Relaxed point defects in Hf4CO (P21/c)

Each is one defect in a periodic cell, named by the atoms that it adds and removes. Nearby atoms may have rearranged, and its site needn't be the most stable one. Unless it was free, the lattice is the bulk crystal's, which may come from another functional.

One interstitial Br atom (BrC12Hf48O12), relaxed in r2SCAN with the lattice free:
73
Lattice="-0.0212 -10.5249 0.0022 -9.6227 5.2418 5.629 9.4335 -21.0273 -16.8644" pbc="T T T"
Hf 7.857 -27.663 -15.948
Hf 7.884 -22.393 -15.934
Hf 6.201 -24.893 -14.964
Hf 6.22 -19.626 -14.933
C 7.833 -23.691 -14.05
O 4.62 -26.298 -14.044
O 4.631 -21.035 -14.045
Hf 6.284 -17.01 -13.157
Hf 3.039 -27.703 -13.124
Hf 6.247 -22.315 -13.138
Hf 4.626 -25.062 -12.135
Hf 1.384 -24.932 -12.14
Hf 4.601 -19.833 -12.145
C -0.197 -26.284 -11.222
O 3.026 -23.668 -11.238
C -0.185 -21.069 -11.236
O 3.062 -18.41 -11.236
Hf 4.65 -22.408 -10.32
Hf 1.463 -22.271 -10.328
Hf 4.727 -17.164 -10.339
Hf 1.481 -17 -10.345
Hf -0.207 -19.809 -9.361
Hf -0.159 -14.516 -9.357
Hf 3.089 -14.371 -9.362
Hf 3.036 -19.616 -9.335
O 1.483 -21.043 -8.432
O 1.476 -15.751 -8.382
C -1.736 -13.138 -8.436
Hf -0.048 -17.353 -7.654
Hf 3.19 -17.012 -7.542
Hf -0.092 -11.9 -7.514
Hf 3.178 -11.741 -7.518
Hf 1.707 -14.338 -6.612
Hf -1.753 -19.729 -6.529
Hf -1.953 -14.272 -6.516
Hf 1.508 -9.301 -6.534
C -3.345 -15.832 -5.585
Br -0.096 -15.784 -5.612
O -0.111 -12.996 -5.611
C -3.333 -10.533 -5.616
O -0.061 -8.048 -5.614
Hf 1.56 -11.839 -4.694
Hf -1.68 -11.742 -4.691
Hf 1.782 -6.771 -4.71
Hf -1.899 -17.23 -4.611
Hf -3.383 -14.556 -3.681
Hf -3.35 -9.302 -3.707
Hf -0.08 -9.144 -3.711
Hf -0.145 -14.215 -3.569
C -4.908 -13.163 -2.797
O -1.676 -10.526 -2.791
C -4.897 -7.901 -2.798
O -1.648 -5.292 -2.843
Hf -3.228 -11.952 -1.888
Hf 0.014 -11.759 -1.863
Hf -3.26 -6.673 -1.864
Hf -0.012 -6.527 -1.868
Hf -1.656 -9.298 -0.895
Hf -4.842 -9.16 -0.903
Hf -1.653 -4.043 -0.88
Hf -4.899 -3.88 -0.887
C -6.471 -10.494 -0.009
O -3.219 -7.9 0.015
C -6.461 -5.269 0.02
O -3.234 -2.633 0.011
Hf -4.818 -6.506 0.912
Hf -4.773 -1.21 0.92
Hf -6.44 -9.253 1.915
Hf -6.456 -4.033 1.932
C -8.026 -7.877 2.827
C -8.058 -2.663 2.84
Hf -6.392 -1.417 3.708
Hf -8.056 1.35 4.708
